Relaxed structures from a DFT study of Sc in place of Al paired with Sc in place of Al at the 180° domain wall on (21-30) in wurtzite AlN

They can include metastable forms and reference structures, such as a clean host or a free molecule. Learned potentials proposed many of the starting structures, and made any amorphous part.

The defect with the wall at one place (Al106N108Sc2), relaxed in r2SCAN+rVV10:
216
Lattice="9.9454 0 0 0 8.2116 0 -0.0002 2.931 27.5021" pbc="T T T"
N 2.642 0.243 0.372
N 7.613 0.244 0.372
Al 4.555 0.254 0.378
Al 9.527 0.254 0.376
N 0.155 1.982 0.709
Al 2.069 1.971 0.714
N 5.126 1.983 0.711
Al 7.04 1.972 0.713
N 2.638 5.531 1.393
Al 4.557 5.532 1.4
N 7.61 5.531 1.392
Al 9.53 5.532 1.398
N 0.169 7.28 1.697
Al 2.054 7.275 1.693
N 5.141 7.28 1.703
Al 7.025 7.275 1.693
N 2.653 2.594 2.38
Al 4.541 2.591 2.376
N 7.625 2.595 2.379
Al 9.514 2.592 2.371
N 0.167 4.342 2.713
Al 2.057 4.348 2.712
N 5.139 4.343 2.72
Al 7.029 4.349 2.711
N 2.649 7.872 3.386
Al 4.544 7.873 3.393
N 7.62 7.872 3.386
Al 9.516 7.874 3.383
N 0.163 1.417 3.72
Al 2.06 1.416 3.729
N 5.135 1.418 3.729
Al 7.031 1.417 3.727
N 2.65 4.934 4.405
Al 4.545 4.934 4.409
N 7.622 4.936 4.404
Al 9.518 4.934 4.4
N 0.165 6.692 4.717
Al 2.062 6.695 4.733
N 5.135 6.693 4.738
Al 7.032 6.695 4.732
N 2.65 2.005 5.418
Al 4.546 2.005 5.418
N 7.623 2.007 5.413
Al 9.52 2.006 5.407
N 0.165 3.761 5.745
Al 2.061 3.763 5.755
N 5.137 3.762 5.76
Al 7.034 3.764 5.754
N 2.655 7.283 6.422
Al 4.548 7.282 6.429
N 7.62 7.285 6.421
Al 9.518 7.284 6.398
N 0.166 0.822 6.744
Al 2.063 0.826 6.764
N 5.135 0.83 6.767
Al 7.03 0.831 6.758
N 2.65 4.351 7.449
N 7.626 4.353 7.446
Al 9.526 4.351 7.434
Al 4.548 4.351 7.451
N 0.167 6.118 7.731
Al 2.062 6.113 7.77
N 5.14 6.11 7.783
Al 7.034 6.112 7.771
N 7.622 1.417 8.444
Al 9.519 1.407 8.424
N 2.65 1.41 8.458
Al 4.543 1.419 8.456
N 0.166 3.147 8.761
Al 2.061 3.166 8.791
N 5.137 3.176 8.804
Al 7.031 3.173 8.788
Al 9.522 6.708 9.413
N 2.668 6.707 9.46
Al 4.553 6.7 9.478
N 7.629 6.71 9.463
N 0.165 8.464 9.792
Al 2.063 8.455 9.825
N 5.135 8.456 9.806
Al 7.017 8.463 9.795
Al 9.521 3.747 10.44
N 2.666 3.745 10.488
Al 4.545 3.771 10.502
N 7.632 3.766 10.482
N 0.202 5.463 10.613
Al 2.1 5.501 10.765
N 5.144 5.52 10.813
Al 7.058 5.516 10.786
Al 9.476 9.134 11.428
N 2.661 9.05 11.5
Al 4.58 9.077 11.486
N 7.558 9.093 11.459
N 0.155 2.629 11.832
Al 2.077 2.574 11.836
N 5.113 2.606 11.843
Al 7.022 2.608 11.827
Sc 0.103 6.085 12.537
N 2.229 6.092 12.554
Al 5.25 6.107 12.597
N 7.214 6.095 12.589
N 9.544 7.975 12.832
Al 2.797 7.822 12.921
N 4.729 7.858 12.921
Al 7.655 7.894 12.912
N 2.175 3.169 13.626
Al 5.216 3.184 13.63
N 7.122 3.172 13.619
Al 0.249 3.182 13.654
Al 2.754 4.927 13.925
N 4.652 4.94 13.943
Al 7.702 4.902 13.985
N 9.566 4.86 14.084
N 2.297 8.436 14.615
N 7.158 8.45 14.643
Al 5.241 8.45 14.63
Sc 0.229 8.448 14.658
Al 2.783 2.002 14.963
N 4.669 2.005 14.972
Al 7.696 2.027 14.98
N 9.566 2.121 15.031
N 2.165 5.505 15.643
Al 0.259 5.461 15.725
Al 5.225 5.505 15.658
N 7.105 5.494 15.666
Al 7.69 7.244 16.024
Al 2.78 7.257 15.996
N 4.672 7.269 15.995
N 9.562 7.16 16.125
Al 0.261 2.593 16.713
N 2.161 2.57 16.663
Al 5.232 2.581 16.68
N 7.119 2.579 16.687
Al 2.744 4.333 17.008
N 4.636 4.336 17.011
Al 7.72 4.334 17.026
N 9.615 4.32 17.084
Al 0.256 7.831 17.738
N 2.159 7.849 17.682
Al 5.232 7.857 17.696
N 7.119 7.858 17.707
Al 2.743 9.611 18.023
N 4.638 9.615 18.024
Al 7.718 9.613 18.03
N 9.619 9.6 18.039
Al 0.261 4.925 18.744
N 2.159 4.923 18.705
Al 5.23 4.925 18.703
N 7.125 4.927 18.712
Al 2.747 6.681 19.044
N 4.64 6.682 19.043
Al 7.719 6.683 19.055
N 9.615 6.675 19.092
Al 0.259 10.199 19.73
N 2.156 10.201 19.716
Al 5.233 10.203 19.716
N 7.13 10.203 19.721
Al 2.748 3.748 20.055
N 4.644 3.749 20.053
Al 7.718 3.75 20.06
N 9.615 3.742 20.077
N 2.16 7.273 20.736
Al 5.232 7.271 20.734
N 7.127 7.273 20.741
Al 0.263 7.272 20.76
Al 2.748 9.031 21.07
N 4.644 9.031 21.069
Al 7.719 9.03 21.073
N 9.616 9.029 21.082
N 2.159 4.339 21.744
Al 5.234 4.338 21.744
N 7.129 4.34 21.748
Al 0.261 4.336 21.758
Al 2.749 6.096 22.084
N 4.644 6.096 22.083
Al 7.72 6.097 22.087
N 9.617 6.093 22.099
Al 0.261 9.62 22.768
N 2.159 9.62 22.761
Al 5.233 9.619 22.76
N 7.131 9.621 22.763
Al 2.75 3.167 23.093
N 4.645 3.166 23.094
Al 7.722 3.167 23.095
N 9.617 3.165 23.104
Al 0.263 6.686 23.779
N 2.16 6.685 23.773
Al 5.235 6.686 23.77
N 7.131 6.685 23.775
Al 2.751 8.442 24.105
N 4.646 8.443 24.11
Al 7.723 8.442 24.107
N 9.619 8.442 24.114
Al 0.265 3.754 24.792
N 2.155 3.76 24.782
Al 5.237 3.754 24.787
N 7.127 3.76 24.783
Al 2.754 5.511 25.125
N 4.642 5.508 25.119
Al 7.726 5.511 25.126
N 9.614 5.507 25.125
Al 0.269 9.04 25.806
N 2.154 9.034 25.796
Al 5.241 9.039 25.803
N 7.125 9.035 25.797
Al 2.739 10.782 26.099
N 4.657 10.783 26.107
Al 7.71 10.782 26.099
N 9.629 10.783 26.108
Al 0.255 6.131 26.788
N 2.169 6.12 26.789
Al 5.226 6.131 26.786
N 7.139 6.12 26.79
Al 2.741 7.849 27.122
Al 7.712 7.849 27.121
N 4.654 7.86 27.127
N 9.626 7.859 27.126

The defect with the wall at one place (Al106N108Sc2), relaxed in r2SCAN+rVV10:
216
Lattice="9.9454 0 0 0 8.2116 0 -0.0002 2.931 27.5021" pbc="T T T"
N 2.642 0.244 0.371
N 7.613 0.244 0.373
Al 4.555 0.253 0.378
Al 9.527 0.254 0.376
N 0.155 1.982 0.709
Al 2.07 1.971 0.713
N 5.127 1.982 0.712
Al 7.04 1.972 0.714
N 2.64 5.531 1.391
Al 4.558 5.532 1.4
N 7.611 5.531 1.392
Al 9.53 5.532 1.397
N 0.171 7.279 1.696
Al 2.055 7.275 1.693
N 5.142 7.279 1.703
Al 7.027 7.275 1.694
N 2.655 2.595 2.379
Al 4.543 2.591 2.376
N 7.626 2.594 2.38
Al 9.515 2.592 2.37
N 0.169 4.342 2.711
Al 2.059 4.349 2.71
N 5.141 4.343 2.719
Al 7.031 4.349 2.712
N 2.652 7.873 3.385
Al 4.546 7.873 3.393
N 7.623 7.872 3.387
Al 9.518 7.874 3.382
N 0.166 1.417 3.718
Al 2.062 1.417 3.727
N 5.138 1.418 3.73
Al 7.034 1.416 3.729
N 2.654 4.936 4.402
Al 4.548 4.935 4.408
N 7.625 4.936 4.404
Al 9.521 4.935 4.397
N 0.168 6.693 4.716
Al 2.066 6.696 4.731
N 5.139 6.694 4.738
Al 7.035 6.695 4.735
N 2.655 2.007 5.414
Al 4.551 2.005 5.419
N 7.626 2.006 5.417
Al 9.523 2.006 5.404
N 0.169 3.761 5.74
Al 2.065 3.764 5.751
N 5.141 3.763 5.758
Al 7.037 3.765 5.755
N 2.66 7.286 6.419
Al 4.554 7.284 6.429
N 7.625 7.285 6.426
Al 9.521 7.286 6.396
N 0.171 0.825 6.74
Al 2.068 0.829 6.76
N 5.141 0.83 6.77
Al 7.035 0.83 6.765
N 2.655 4.354 7.444
Al 4.553 4.352 7.448
N 7.631 4.352 7.445
Al 9.53 4.351 7.427
N 0.171 6.117 7.727
Al 2.067 6.116 7.767
N 5.147 6.11 7.782
Al 7.041 6.11 7.78
Al 9.523 1.41 8.42
N 2.662 1.418 8.451
Al 4.557 1.418 8.463
N 7.626 1.417 8.457
N 0.171 3.151 8.753
Al 2.067 3.171 8.785
N 5.145 3.179 8.799
Al 7.037 3.177 8.792
Al 9.528 6.707 9.407
N 2.676 6.714 9.452
Al 4.564 6.707 9.47
N 7.626 6.695 9.479
N 0.168 8.467 9.775
Al 2.069 8.462 9.803
N 5.151 8.461 9.822
Al 7.042 8.456 9.813
Al 9.521 3.749 10.429
N 2.677 3.751 10.48
Al 4.558 3.756 10.496
N 7.626 3.766 10.488
N 0.237 5.463 10.612
Al 2.1 5.509 10.767
N 5.124 5.525 10.837
Al 7.023 5.52 10.842
N 7.629 9.046 11.515
N 2.684 9.064 11.491
Al 4.563 9.058 11.519
Al 9.517 9.107 11.454
N 0.15 2.639 11.817
Al 2.075 2.593 11.82
N 5.133 2.591 11.835
Al 7.049 2.59 11.832
N 2.573 6.109 12.505
Al 4.544 6.131 12.52
N 7.563 6.098 12.537
Sc 9.679 6.092 12.469
N 0.24 7.996 12.732
Al 2.123 7.903 12.837
Al 7.047 7.849 12.853
N 5.123 7.872 12.868
Al 0.249 3.183 13.641
N 2.166 3.159 13.618
Al 5.217 3.194 13.617
N 7.123 3.178 13.618
Al 2.715 4.902 13.97
N 4.623 4.924 13.959
Al 7.706 4.902 13.989
N 9.609 4.867 14.089
N 2.259 8.439 14.634
Sc 0.135 8.445 14.684
N 7.205 8.443 14.652
Al 5.225 8.456 14.657
Al 2.769 1.989 14.958
N 4.662 2.005 14.964
Al 7.689 2.032 14.978
N 9.555 2.137 15.024
Al 5.218 5.503 15.643
Al 0.256 5.457 15.735
N 2.152 5.507 15.659
N 7.097 5.489 15.661
Al 7.682 7.233 16.034
Al 2.762 7.264 15.988
N 4.66 7.267 15.993
N 9.548 7.138 16.152
Al 0.257 2.594 16.711
N 2.157 2.572 16.66
Al 5.222 2.583 16.677
N 7.109 2.577 16.686
Al 2.741 4.332 17.017
N 4.632 4.339 17.009
Al 7.712 4.33 17.027
N 9.606 4.314 17.09
Al 0.253 7.825 17.748
N 2.154 7.846 17.686
Al 5.221 7.855 17.699
N 7.107 7.855 17.711
Al 2.735 9.61 18.021
N 4.63 9.615 18.022
Al 7.71 9.61 18.028
N 9.613 9.596 18.035
Al 0.254 4.922 18.747
N 2.152 4.921 18.709
Al 5.225 4.924 18.703
N 7.119 4.925 18.712
Al 2.741 6.679 19.047
N 4.634 6.68 19.045
Al 7.713 6.68 19.058
N 9.608 6.672 19.1
Al 0.253 10.197 19.728
N 2.15 10.2 19.715
Al 5.227 10.201 19.715
N 7.125 10.201 19.72
Al 2.743 3.746 20.057
N 4.638 3.747 20.053
Al 7.713 3.748 20.061
N 9.609 3.738 20.08
N 2.155 7.271 20.738
Al 5.227 7.27 20.735
N 7.121 7.271 20.743
Al 0.259 7.27 20.765
Al 2.743 9.03 21.069
N 4.639 9.03 21.068
Al 7.714 9.029 21.073
N 9.611 9.028 21.082
N 2.154 4.338 21.746
Al 5.229 4.337 21.744
N 7.125 4.339 21.748
Al 0.257 4.334 21.76
Al 2.745 6.095 22.086
N 4.64 6.094 22.083
Al 7.716 6.095 22.089
N 9.612 6.09 22.102
Al 0.257 9.619 22.768
N 2.156 9.619 22.761
Al 5.23 9.618 22.76
N 7.127 9.62 22.763
Al 2.747 3.166 23.093
N 4.642 3.165 23.094
Al 7.718 3.166 23.095
N 9.613 3.163 23.105
Al 0.261 6.685 23.781
N 2.157 6.684 23.774
Al 5.232 6.685 23.771
N 7.128 6.684 23.776
Al 2.749 8.441 24.105
N 4.644 8.442 24.109
Al 7.721 8.441 24.107
N 9.616 8.441 24.114
Al 0.263 3.753 24.793
N 2.154 3.759 24.782
Al 5.236 3.753 24.787
N 7.125 3.759 24.783
Al 2.752 5.51 25.126
N 4.641 5.507 25.12
Al 7.724 5.51 25.127
N 9.613 5.506 25.126
Al 0.267 9.039 25.806
N 2.152 9.034 25.796
Al 5.24 9.039 25.803
N 7.124 9.034 25.797
Al 2.738 10.781 26.099
N 4.656 10.782 26.107
Al 7.709 10.781 26.1
N 9.627 10.782 26.108
Al 0.254 6.131 26.788
N 2.168 6.12 26.789
Al 5.226 6.13 26.786
N 7.139 6.119 26.791
Al 2.741 7.849 27.121
Al 7.712 7.849 27.121
N 4.654 7.859 27.126
N 9.625 7.858 27.126

The defect with the wall at one place (Al106N108Sc2), relaxed in r2SCAN+rVV10:
216
Lattice="9.9454 0 0 0 8.2116 0 -0.0002 2.931 27.5021" pbc="T T T"
N 2.646 0.243 0.374
N 7.617 0.243 0.374
Al 4.559 0.253 0.38
Al 9.53 0.254 0.378
N 0.159 1.982 0.71
Al 2.073 1.971 0.715
N 5.13 1.983 0.713
Al 7.044 1.971 0.715
N 2.642 5.53 1.394
Al 4.561 5.532 1.402
N 7.614 5.53 1.393
Al 9.533 5.532 1.399
N 0.173 7.279 1.699
Al 2.058 7.274 1.695
N 5.145 7.279 1.706
Al 7.029 7.274 1.696
N 2.656 2.594 2.381
Al 4.545 2.591 2.377
N 7.628 2.594 2.381
Al 9.517 2.591 2.372
N 0.17 4.341 2.714
Al 2.06 4.348 2.712
N 5.143 4.342 2.721
Al 7.032 4.348 2.713
N 2.652 7.872 3.388
Al 4.546 7.872 3.395
N 7.623 7.871 3.389
Al 9.519 7.873 3.386
N 0.166 1.417 3.721
Al 2.062 1.416 3.729
N 5.138 1.417 3.731
Al 7.034 1.416 3.729
N 2.653 4.935 4.406
Al 4.547 4.934 4.41
N 7.624 4.935 4.405
Al 9.52 4.934 4.401
N 0.167 6.692 4.721
Al 2.064 6.694 4.735
N 5.138 6.693 4.74
Al 7.035 6.694 4.736
N 2.653 2.006 5.416
Al 4.548 2.004 5.42
N 7.624 2.006 5.417
Al 9.521 2.005 5.406
N 0.167 3.76 5.745
Al 2.063 3.763 5.755
N 5.138 3.762 5.761
Al 7.035 3.763 5.755
N 2.655 7.283 6.424
Al 4.55 7.282 6.431
N 7.622 7.284 6.426
Al 9.519 7.284 6.403
N 0.167 0.824 6.742
Al 2.065 0.828 6.762
N 5.138 0.829 6.77
Al 7.032 0.829 6.764
N 2.651 4.352 7.449
N 7.626 4.351 7.445
Al 9.525 4.35 7.431
Al 4.548 4.351 7.45
N 0.166 6.114 7.738
Al 2.062 6.113 7.775
N 5.141 6.11 7.785
Al 7.036 6.11 7.779
Al 9.518 1.411 8.421
N 2.657 1.416 8.451
Al 4.551 1.417 8.461
N 7.622 1.417 8.454
N 0.166 3.152 8.762
Al 2.063 3.17 8.794
N 5.139 3.176 8.801
Al 7.033 3.176 8.793
Al 9.527 6.703 9.421
N 2.662 6.71 9.463
Al 4.55 6.705 9.473
N 7.623 6.697 9.477
N 0.162 8.468 9.773
Al 2.062 8.463 9.805
N 5.144 8.46 9.82
Al 7.036 8.458 9.808
Al 9.521 3.749 10.437
N 2.66 3.744 10.489
Al 4.546 3.756 10.493
N 7.619 3.765 10.486
N 0.222 5.47 10.652
Al 2.092 5.508 10.79
N 5.106 5.523 10.834
Al 6.999 5.518 10.818
N 2.672 9.063 11.49
Al 4.553 9.053 11.514
N 7.624 9.051 11.506
Al 9.518 9.093 11.452
N 0.155 2.633 11.848
Al 7.03 2.597 11.85
Al 2.057 2.596 11.862
N 5.146 2.594 11.855
N 2.619 6.093 12.532
Al 4.533 6.115 12.547
N 7.509 6.104 12.532
Sc 9.573 6.08 12.501
N 0.235 7.964 12.721
Al 2.125 7.886 12.831
Al 7.022 7.87 12.837
N 5.106 7.878 12.867
N 2.658 3.165 13.542
Al 4.566 3.192 13.535
N 7.583 3.197 13.528
Al 9.506 3.21 13.553
Al 2.106 4.9 13.918
N 5.08 4.937 13.897
Al 6.992 4.921 13.882
N 0.212 4.861 14.005
N 2.261 8.436 14.628
N 7.205 8.44 14.639
Sc 0.148 8.459 14.668
Al 5.233 8.46 14.655
Al 2.772 1.967 14.99
N 4.697 1.994 14.988
Al 7.67 2.015 15.001
N 9.563 2.129 15.048
N 2.214 5.519 15.697
Al 5.204 5.512 15.689
N 7.118 5.49 15.67
Al 0.289 5.466 15.758
Al 7.7 7.225 16.019
Al 2.782 7.268 15.989
N 4.672 7.278 15.997
N 9.565 7.143 16.134
Al 0.273 2.598 16.705
N 2.168 2.577 16.666
Al 5.239 2.583 16.68
N 7.119 2.583 16.691
Al 2.764 4.333 17.024
N 4.646 4.332 17.025
Al 7.729 4.336 17.015
N 9.619 4.318 17.081
Al 0.266 7.831 17.74
N 2.167 7.854 17.687
Al 5.239 7.862 17.701
N 7.126 7.857 17.701
Al 2.749 9.612 18.029
N 4.644 9.618 18.028
Al 7.727 9.612 18.029
N 9.627 9.602 18.035
Al 0.267 4.924 18.747
N 2.164 4.921 18.715
Al 5.243 4.925 18.712
N 7.137 4.926 18.709
Al 2.753 6.681 19.045
N 4.648 6.682 19.044
Al 7.726 6.683 19.053
N 9.623 6.675 19.093
Al 0.265 10.198 19.729
N 2.163 10.203 19.719
Al 5.24 10.203 19.719
N 7.138 10.203 19.72
Al 2.755 3.749 20.062
N 4.651 3.749 20.059
Al 7.726 3.75 20.059
N 9.621 3.741 20.078
N 2.167 7.273 20.738
Al 5.239 7.272 20.735
N 7.133 7.273 20.74
Al 0.27 7.272 20.761
Al 2.755 9.031 21.072
N 4.651 9.031 21.071
Al 7.726 9.03 21.074
N 9.623 9.029 21.082
N 2.164 4.339 21.75
Al 5.241 4.338 21.748
N 7.136 4.34 21.748
Al 0.267 4.336 21.76
Al 2.755 6.097 22.087
N 4.651 6.096 22.084
Al 7.726 6.097 22.088
N 9.623 6.092 22.099
Al 0.267 9.62 22.769
N 2.165 9.62 22.763
Al 5.239 9.619 22.762
N 7.137 9.62 22.763
Al 2.756 3.167 23.096
N 4.651 3.166 23.097
Al 7.728 3.167 23.096
N 9.623 3.164 23.105
Al 0.269 6.686 23.781
N 2.165 6.685 23.775
Al 5.241 6.686 23.772
N 7.137 6.685 23.775
Al 2.757 8.442 24.107
N 4.652 8.443 24.111
Al 7.729 8.441 24.108
N 9.624 8.442 24.115
Al 0.27 3.753 24.794
N 2.161 3.759 24.785
Al 5.243 3.753 24.79
N 7.132 3.76 24.784
Al 2.759 5.511 25.127
N 4.647 5.508 25.121
Al 7.731 5.511 25.127
N 9.62 5.507 25.126
Al 0.273 9.04 25.807
N 2.159 9.034 25.798
Al 5.246 9.039 25.805
N 7.13 9.034 25.797
Al 2.743 10.782 26.102
N 4.662 10.783 26.109
Al 7.714 10.781 26.101
N 9.633 10.782 26.11
Al 0.259 6.131 26.789
N 2.173 6.12 26.791
Al 5.23 6.131 26.788
N 7.144 6.119 26.791
Al 2.745 7.849 27.123
Al 7.716 7.848 27.122
N 4.658 7.859 27.128
N 9.63 7.859 27.128

The defect with the wall at one place (Al106N108Sc2), relaxed in r2SCAN+rVV10:
216
Lattice="9.9454 0 0 0 8.2116 0 -0.0002 2.931 27.5021" pbc="T T T"
N 2.646 0.243 0.373
N 7.617 0.243 0.373
Al 4.559 0.253 0.379
Al 9.53 0.254 0.377
N 0.159 1.982 0.71
Al 2.073 1.97 0.715
N 5.13 1.983 0.712
Al 7.044 1.971 0.715
N 2.642 5.53 1.394
Al 4.561 5.531 1.402
N 7.614 5.53 1.393
Al 9.533 5.532 1.399
N 0.172 7.279 1.698
Al 2.057 7.274 1.694
N 5.144 7.279 1.705
Al 7.029 7.274 1.695
N 2.656 2.594 2.381
Al 4.545 2.591 2.377
N 7.628 2.593 2.381
Al 9.517 2.591 2.372
N 0.17 4.341 2.714
Al 2.06 4.348 2.712
N 5.142 4.342 2.721
Al 7.032 4.348 2.713
N 2.652 7.872 3.387
Al 4.546 7.872 3.395
N 7.623 7.871 3.389
Al 9.518 7.873 3.385
N 0.165 1.416 3.721
Al 2.062 1.415 3.728
N 5.138 1.417 3.731
Al 7.033 1.415 3.73
N 2.652 4.934 4.405
Al 4.547 4.934 4.41
N 7.624 4.934 4.406
Al 9.52 4.934 4.401
N 0.166 6.692 4.72
Al 2.064 6.694 4.734
N 5.138 6.693 4.739
Al 7.034 6.694 4.736
N 2.653 2.006 5.416
Al 4.548 2.004 5.42
N 7.623 2.005 5.419
Al 9.52 2.005 5.406
N 0.166 3.76 5.745
Al 2.063 3.763 5.755
N 5.138 3.762 5.761
Al 7.034 3.763 5.757
N 2.655 7.284 6.423
Al 4.549 7.282 6.429
N 7.622 7.284 6.426
Al 9.518 7.284 6.401
N 0.166 0.824 6.743
Al 2.064 0.829 6.761
N 5.137 0.828 6.769
Al 7.032 0.829 6.767
N 7.625 4.35 7.448
Al 9.524 4.349 7.432
N 2.651 4.353 7.448
Al 4.548 4.351 7.451
N 0.165 6.114 7.735
Al 2.061 6.114 7.772
N 5.14 6.11 7.782
Al 7.035 6.109 7.779
N 2.656 1.418 8.45
Al 9.516 1.411 8.423
Al 4.55 1.417 8.46
N 7.62 1.415 8.459
N 0.165 3.152 8.763
Al 2.062 3.171 8.793
N 5.139 3.175 8.802
Al 7.033 3.174 8.797
Al 9.525 6.702 9.416
N 2.66 6.713 9.459
Al 4.548 6.706 9.469
N 7.622 6.694 9.477
N 0.159 8.467 9.775
Al 2.061 8.465 9.805
N 5.145 8.459 9.818
Al 7.037 8.455 9.818
Al 9.521 3.748 10.44
N 2.661 3.748 10.488
Al 4.549 3.754 10.496
N 7.618 3.764 10.494
N 0.222 5.469 10.645
Al 2.091 5.512 10.787
N 5.103 5.524 10.825
Al 6.994 5.52 10.818
N 7.613 9.037 11.523
N 2.674 9.069 11.485
Al 4.556 9.06 11.502
Al 9.515 9.091 11.456
N 0.15 2.634 11.851
Al 2.055 2.6 11.851
N 5.146 2.6 11.864
Al 7.038 2.592 11.858
N 2.623 6.099 12.525
Al 4.538 6.101 12.538
N 7.486 6.104 12.533
Sc 9.557 6.091 12.482
N 0.269 7.967 12.724
Al 2.117 7.893 12.832
N 5.082 7.88 12.882
Al 6.984 7.873 12.895
N 2.664 3.172 13.55
Al 4.541 3.176 13.564
N 7.615 3.166 13.568
Al 9.508 3.196 13.584
Al 2.094 4.92 13.901
N 5.08 4.928 13.892
Al 6.998 4.912 13.882
N 0.19 4.885 13.985
N 7.557 8.43 14.589
N 2.568 8.466 14.582
Al 4.532 8.481 14.573
Sc 9.681 8.464 14.601
Al 2.097 2.042 14.924
N 5.102 2.002 14.912
Al 7.029 1.972 14.908
N 0.2 2.154 14.962
Al 0.281 5.464 15.747
N 2.197 5.508 15.692
Al 5.203 5.527 15.675
N 7.116 5.49 15.667
Al 2.733 7.247 16.029
Al 7.697 7.213 16.03
N 4.64 7.27 16.005
N 9.597 7.139 16.148
N 2.208 2.591 16.72
Al 5.22 2.59 16.702
N 7.138 2.576 16.687
Al 0.286 2.608 16.751
Al 2.776 4.338 17.028
N 4.652 4.343 17.018
Al 7.725 4.322 17.003
N 9.61 4.317 17.074
Al 0.267 7.835 17.744
N 2.159 7.861 17.704
Al 5.239 7.86 17.683
N 7.124 7.854 17.696
Al 2.764 9.613 18.038
N 4.651 9.612 18.03
Al 7.727 9.611 18.015
N 9.623 9.6 18.037
Al 0.265 4.929 18.742
N 2.164 4.929 18.715
Al 5.247 4.929 18.71
N 7.139 4.923 18.703
N 4.651 6.686 19.041
Al 2.756 6.683 19.055
Al 7.725 6.68 19.051
N 9.62 6.678 19.095
Al 0.267 10.198 19.733
N 2.164 10.202 19.726
Al 5.246 10.202 19.721
N 7.142 10.2 19.715
Al 2.755 3.75 20.06
N 4.653 3.749 20.053
Al 7.727 3.748 20.054
N 9.624 3.741 20.074
N 2.168 7.274 20.743
Al 5.24 7.272 20.733
N 7.134 7.271 20.738
Al 0.27 7.271 20.763
Al 2.756 9.032 21.077
N 4.652 9.031 21.071
Al 7.727 9.029 21.071
N 9.623 9.028 21.083
N 2.166 4.34 21.749
Al 5.242 4.338 21.745
N 7.137 4.338 21.744
Al 0.269 4.336 21.758
Al 2.757 6.096 22.089
N 4.652 6.096 22.082
Al 7.727 6.096 22.086
N 9.623 6.091 22.1
Al 0.268 9.619 22.77
N 2.166 9.62 22.766
Al 5.241 9.618 22.762
N 7.138 9.619 22.762
Al 2.757 3.167 23.096
N 4.652 3.166 23.095
Al 7.729 3.166 23.093
N 9.624 3.164 23.104
Al 0.269 6.685 23.781
N 2.166 6.685 23.776
Al 5.242 6.686 23.771
N 7.137 6.684 23.774
Al 2.757 8.441 24.109
N 4.652 8.442 24.111
Al 7.729 8.441 24.107
N 9.625 8.441 24.116
Al 0.271 3.753 24.793
N 2.161 3.759 24.784
Al 5.244 3.753 24.788
N 7.133 3.759 24.782
Al 2.76 5.51 25.128
N 4.648 5.508 25.12
Al 7.731 5.51 25.127
N 9.62 5.506 25.126
Al 0.274 9.039 25.808
N 2.159 9.034 25.798
Al 5.246 9.039 25.805
N 7.131 9.033 25.797
Al 2.744 10.781 26.101
N 4.662 10.783 26.108
Al 7.715 10.781 26.1
N 9.634 10.782 26.109
Al 0.259 6.131 26.789
N 2.173 6.119 26.791
Al 5.231 6.13 26.787
N 7.144 6.118 26.791
Al 2.745 7.848 27.123
Al 7.717 7.848 27.122
N 4.659 7.859 27.128
N 9.63 7.858 27.128
